Relaxed structures from a DFT study of interstitial C at the metastable form of the coincidence interface of Al3Sc(111) with N-terminated wurtzite AlN(000-1)

They can include metastable forms and reference structures, such as a clean host or a free molecule. Learned potentials proposed many of the starting structures, and made any amorphous part.

A slab (Al133N52Sc27, net moment 6.4 μB), relaxed in r2SCAN with the first 42 atoms held:
212
Lattice="11.5584 0 0 -5.7792 10.0099 0 0 0 37.69" pbc="T T F"
N 8.051 0.807 13.53
N -0.331 1.564 13.531
Al 9.42 2.101 13.467
N 8.975 3.933 13.534
N 4.977 0.054 13.588
N 2.796 2.352 13.649
N 5.889 3.166 13.575
N 0.543 4.616 13.584
N 3.635 5.432 13.571
N -1.694 6.969 13.589
N 1.389 7.705 13.645
N 4.478 8.525 13.577
N -3.926 9.286 13.589
N 6.724 6.248 13.651
Al 3.196 0.533 14.184
Al 6.301 1.373 14.181
Al 0.986 2.839 14.209
Al 4.128 3.683 14.192
Al 7.207 4.435 14.203
Al -1.216 5.163 14.187
Al 1.875 5.885 14.189
Al 4.902 6.737 14.185
Al -3.457 7.501 14.184
Al -0.384 8.271 14.18
Al 2.717 9.033 14.196
Al 5.828 9.775 14.185
Al -2.169 7.077 16.733
Al -3.611 9.604 16.727
Al -0.705 9.588 16.729
Al 6.504 2.029 16.802
Al 0.692 2.117 16.83
Sc 3.564 2.085 16.826
Al 5.026 4.549 16.766
Al 7.94 4.536 16.832
Al -0.761 4.61 16.803
Al 2.16 4.64 16.764
Sc 6.538 7.043 16.824
Sc 0.753 7.132 16.829
Al 3.672 7.075 16.76
Al 2.222 9.6 16.828
Al 5.111 9.616 16.797
Sc 9.395 2.08 16.916
N 3.197 0.56 6.543
N 4.08 3.641 6.536
N 1.849 5.937 6.542
N 4.964 6.726 6.502
N -3.476 7.491 6.544
N -0.372 8.258 6.521
N 6.308 1.321 6.555
N 0.954 2.855 6.595
N 7.194 4.409 6.556
N -1.257 5.18 6.568
N 2.742 9.027 6.562
N 5.851 9.805 6.621
Al 5.026 0.025 6.837
N 9.418 2.099 6.817
Al -1.645 6.962 6.844
Al 4.572 8.498 6.847
Al 8.044 0.843 6.876
Al -0.34 1.572 6.862
Al 2.689 2.372 6.865
Al 5.874 3.063 6.859
Al 9.017 3.919 6.878
Al 0.475 4.614 6.852
Al 3.677 5.483 6.855
Al 6.685 6.227 6.853
Al 1.35 7.754 6.86
Al -3.972 9.305 6.88
N 4.938 0.047 8.812
Al 9.408 2.093 8.836
N 2.8 2.338 8.8
N 5.852 3.176 8.799
N 0.547 4.695 8.818
N 3.613 5.411 8.801
N 6.762 6.225 8.795
N -1.725 6.995 8.816
N 1.421 7.725 8.798
N 4.479 8.503 8.818
N -3.885 9.273 8.817
N 8.06 0.766 8.89
N 8.932 3.927 8.89
N -0.352 1.591 8.971
Al 6.275 1.336 9.185
Al 0.999 2.885 9.185
Al -1.246 5.202 9.197
Al 4.957 6.719 9.205
Al -0.378 8.264 9.207
Al 5.85 9.776 9.171
Al 3.201 0.551 9.297
Al 4.082 3.639 9.289
Al 7.175 4.444 9.292
Al 1.856 5.946 9.293
Al -3.467 7.489 9.297
Al 2.735 8.998 9.297
N 3.183 0.56 11.219
N 6.266 1.353 11.15
N 1.027 2.88 11.163
N 4.085 3.642 11.205
N 7.164 4.453 11.204
N -1.225 5.2 11.16
N 1.861 5.949 11.211
N 4.963 6.714 11.171
N -3.479 7.484 11.22
N -0.361 8.263 11.181
N 2.719 8.991 11.211
N 5.865 9.747 11.151
Al 8.03 0.79 11.545
Al -0.317 1.567 11.455
N 9.404 2.106 11.456
Al 4.971 0.05 11.641
Al 8.966 3.957 11.552
Al 0.535 4.645 11.644
Al -1.687 6.975 11.644
Al 4.513 8.511 11.639
Al 2.765 2.359 11.68
Al 5.865 3.14 11.658
Al 3.638 5.439 11.653
Al 6.724 6.234 11.682
Al 1.392 7.724 11.68
Al -3.935 9.283 11.658
Sc 0.757 0.442 19.226
Al 3.627 0.399 19.172
Sc 6.516 0.379 19.221
Al 9.421 0.395 19.205
Al -0.712 2.943 19.207
Al 2.158 2.945 19.175
Al 5.071 2.906 19.155
Al 7.926 2.907 19.206
Sc -2.197 5.431 19.22
Al 0.718 5.42 19.154
Sc 3.62 5.42 19.228
Al 6.493 5.393 19.174
Al -3.597 7.938 19.171
Al -0.731 7.924 19.171
Al 2.206 7.921 19.173
Al 5.073 7.934 19.153
Al -0.716 6.259 21.549
Al -0.703 1.25 21.569
Al 5.065 1.244 21.565
Al 7.951 1.241 21.567
Al 2.18 1.254 21.57
Sc 6.502 3.747 21.555
Al -2.165 3.756 21.562
Sc 0.733 3.763 21.553
Al 3.619 3.753 21.568
Al 5.064 6.247 21.564
Al -3.612 6.255 21.555
Al 2.184 6.254 21.559
Sc 3.632 8.749 21.554
Al -5.04 8.764 21.56
Sc -2.158 8.756 21.552
Al 0.734 8.755 21.557
Al 0.735 2.082 23.923
Al 6.508 2.088 23.929
Sc 9.398 2.089 23.936
Al -0.711 4.587 23.914
Al 2.188 4.588 23.917
Al 5.069 4.578 23.928
Al 7.949 4.582 23.918
Al -2.157 7.093 23.913
Sc 0.732 7.09 23.924
Al 3.628 7.08 23.92
Sc 6.517 7.085 23.93
Al -3.593 9.592 23.926
Al -0.712 9.596 23.918
Al 2.173 9.595 23.918
Al 5.075 9.591 23.92
Sc 3.626 2.081 23.962
Sc -2.162 5.418 26.22
Sc 0.738 0.407 26.282
Al 3.635 0.397 26.346
Sc 6.512 0.425 26.261
Al 9.4 0.441 26.287
Al -0.716 2.92 26.305
Al 2.178 2.918 26.318
Al 5.081 2.913 26.347
Al 7.946 2.924 26.326
Al 0.74 5.412 26.273
Sc 3.631 5.417 26.291
Al 6.508 5.393 26.302
Al -3.583 7.933 26.305
Al -0.722 7.942 26.293
Al 2.157 7.916 26.287
Al 5.089 7.91 26.284
Al -0.649 6.306 28.483
Al -0.644 1.224 28.621
Al 9.384 3.716 28.637
Al 2.227 6.243 28.649
Al 7.914 6.273 28.557
Al 0.758 8.698 28.64
Sc 3.636 8.768 28.568
Al 2.169 1.229 28.688
Al 7.999 1.26 28.666
Sc 0.711 3.781 28.669
Al 3.627 3.773 28.695
Al 5.062 6.238 28.712
Al -5.025 8.763 28.703
Al 5.152 1.194 28.772
Sc 6.5 3.758 28.811
Sc -2.149 8.732 28.823
Al -2.051 5.647 30.666
Al 9.562 1.955 30.831
Al 0.66 6.854 30.828
Al 0.742 2.021 31.021
Sc 3.608 2.082 30.99
Al 2.206 4.58 31.034
Sc 6.695 6.976 31.003
Al 3.605 7.105 31.025
Al 5.054 9.51 31.039
Sc 1.973 9.608 31.057
Al 4.841 4.726 31.153
Al -3.821 9.685 31.152

A slab (Al133CN52Sc27, net moment 0.2 μB), relaxed in r2SCAN with the first 42 atoms held:
213
Lattice="11.5584 0 0 -5.7792 10.0099 0 0 0 37.69" pbc="T T F"
N 8.051 0.807 13.53
N -0.331 1.564 13.531
Al 9.42 2.101 13.467
N 8.975 3.933 13.534
N 4.977 0.054 13.588
N 2.796 2.352 13.649
N 5.889 3.166 13.575
N 0.543 4.616 13.584
N 3.635 5.432 13.571
N -1.694 6.969 13.589
N 1.389 7.705 13.645
N 4.478 8.525 13.577
N -3.926 9.286 13.589
N 6.724 6.248 13.651
Al 3.196 0.533 14.184
Al 6.301 1.373 14.181
Al 0.986 2.839 14.209
Al 4.128 3.683 14.192
Al 7.207 4.435 14.203
Al -1.216 5.163 14.187
Al 1.875 5.885 14.189
Al 4.902 6.737 14.185
Al -3.457 7.501 14.184
Al -0.384 8.271 14.18
Al 2.717 9.033 14.196
Al 5.828 9.775 14.185
Al -2.169 7.077 16.733
Al -3.611 9.604 16.727
Al -0.705 9.588 16.729
Al 6.504 2.029 16.802
Al 0.692 2.117 16.83
Sc 3.564 2.085 16.826
Al 5.026 4.549 16.766
Al 7.94 4.536 16.832
Al -0.761 4.61 16.803
Al 2.16 4.64 16.764
Sc 6.538 7.043 16.824
Sc 0.753 7.132 16.829
Al 3.672 7.075 16.76
Al 2.222 9.6 16.828
Al 5.111 9.616 16.797
Sc 9.395 2.08 16.916
N 2.306 6.299 6.242
C 3.289 7.244 6.167
N 2.936 8.586 6.302
N 4.652 6.845 6.364
N 6.325 1.281 6.516
N 0.994 2.867 6.536
N 4.114 3.552 6.534
N -1.3 5.184 6.54
N -3.544 7.485 6.52
N -0.422 8.249 6.517
N -5.632 9.872 6.547
N 3.214 0.554 6.554
N 7.145 4.406 6.554
Al 5.024 0.019 6.839
Al -0.3 1.601 6.846
N 9.44 2.11 6.784
Al 5.872 3.067 6.817
Al 8.92 3.945 6.833
Al 6.703 6.146 6.812
Al -1.688 6.958 6.845
Al 8.043 0.927 6.861
Al 2.742 2.382 6.853
Al 0.318 4.485 6.877
Al 3.7 5.237 6.923
Al 1.266 7.774 6.866
Al -3.944 9.322 6.887
Al 4.698 8.672 6.961
N 6.684 6.269 8.73
N 4.941 0.041 8.816
N 8.084 0.727 8.794
Al 9.428 2.095 8.824
N 2.771 2.313 8.822
N 5.867 3.107 8.83
N 0.566 4.709 8.751
N 3.638 5.422 8.819
N -1.757 6.986 8.813
N 1.41 7.725 8.775
N 4.526 8.525 8.84
N -3.886 9.275 8.824
N -0.335 1.598 8.937
N 8.956 3.911 8.91
Al 6.289 1.313 9.192
Al 1.013 2.883 9.21
Al 4.101 3.597 9.236
Al 7.159 4.428 9.167
Al -1.251 5.201 9.193
Al -0.396 8.254 9.204
Al 3.204 0.55 9.305
Al 1.868 5.955 9.284
Al 4.942 6.731 9.294
Al -3.499 7.488 9.29
Al 2.739 8.982 9.289
Al 5.885 9.807 9.251
N 3.19 0.553 11.229
N 6.29 1.328 11.153
N 1.02 2.89 11.171
N 4.086 3.634 11.19
N 7.16 4.465 11.152
N -1.214 5.199 11.152
N 1.859 5.946 11.2
N 4.96 6.72 11.206
N -3.491 7.476 11.213
N -0.365 8.254 11.179
N 2.722 8.987 11.198
N 5.873 9.764 11.184
Al -0.312 1.579 11.507
N 9.406 2.091 11.453
Al 8.956 3.95 11.492
Al 4.978 0.043 11.641
Al 8.035 0.777 11.58
Al 5.875 3.14 11.617
Al -1.693 6.968 11.639
Al 2.773 2.359 11.667
Al 0.533 4.651 11.659
Al 3.637 5.419 11.651
Al 6.728 6.218 11.69
Al 1.388 7.719 11.678
Al 4.514 8.519 11.658
Al -3.923 9.278 11.667
Sc 0.757 0.44 19.227
Al 3.627 0.398 19.17
Sc 6.516 0.377 19.221
Al 9.42 0.394 19.203
Al -0.712 2.943 19.205
Al 2.159 2.945 19.174
Al 5.071 2.906 19.156
Al 7.927 2.907 19.206
Sc -2.197 5.431 19.223
Al 0.717 5.419 19.153
Sc 3.62 5.42 19.227
Al 6.493 5.392 19.174
Al -3.596 7.937 19.171
Al -0.732 7.923 19.171
Al 2.206 7.92 19.173
Al 5.074 7.933 19.153
Sc 3.632 8.749 21.55
Al -0.703 1.249 21.567
Al 5.065 1.241 21.562
Al 7.952 1.24 21.564
Al 2.18 1.252 21.567
Sc 6.502 3.746 21.553
Al -2.164 3.759 21.566
Sc 0.732 3.761 21.551
Al 3.619 3.755 21.567
Al 5.066 6.247 21.564
Al -3.609 6.254 21.56
Al -0.718 6.258 21.554
Al 2.183 6.253 21.56
Al -5.038 8.76 21.562
Sc -2.158 8.755 21.551
Al 0.733 8.753 21.559
Al 0.735 2.078 23.924
Sc 3.625 2.08 23.949
Al 6.51 2.079 23.919
Sc 9.402 2.083 23.93
Al -0.712 4.587 23.922
Al 2.178 4.587 23.921
Al 5.073 4.581 23.924
Al 7.956 4.582 23.921
Al -2.157 7.092 23.927
Sc 0.728 7.088 23.929
Al 3.629 7.08 23.913
Sc 6.519 7.085 23.936
Al -3.592 9.587 23.933
Al -0.719 9.586 23.926
Al 2.172 9.59 23.914
Al 5.076 9.589 23.922
Sc 0.735 0.41 26.294
Al 3.63 0.402 26.336
Sc 6.508 0.413 26.254
Al 9.397 0.431 26.285
Al -0.714 2.92 26.288
Al 2.177 2.916 26.302
Al 5.083 2.91 26.309
Al 7.958 2.918 26.3
Sc -2.149 5.424 26.26
Al 0.731 5.429 26.302
Sc 3.64 5.419 26.276
Al 6.526 5.417 26.312
Al -3.581 7.93 26.321
Al -0.718 7.922 26.332
Al 2.158 7.915 26.274
Al 5.081 7.92 26.281
Al 8.018 1.272 28.635
Al 9.37 3.743 28.605
Sc 0.714 3.761 28.647
Al 2.245 6.202 28.601
Sc 3.606 8.737 28.568
Al -0.701 1.233 28.67
Al 2.146 1.238 28.692
Al 5.15 1.196 28.748
Sc 6.488 3.736 28.69
Al 3.633 3.763 28.666
Al -3.575 6.245 28.679
Al 5.079 6.245 28.691
Al -0.73 6.269 28.713
Al 0.735 8.714 28.652
Al -5.047 8.773 28.716
Sc -2.179 8.778 28.807
Al 0.965 7.032 30.805
Al 9.547 2.245 30.913
Al 0.753 2.09 31.035
Sc 3.624 2.087 30.968
Al 2.275 4.604 31.002
Al 8.294 4.692 30.997
Al 3.686 7.122 31.034
Sc 6.64 7.061 31.044
Al 5.016 9.644 31.042
Sc 2.033 9.779 31.049
Al 4.961 4.712 31.09
Al -3.846 9.746 31.151
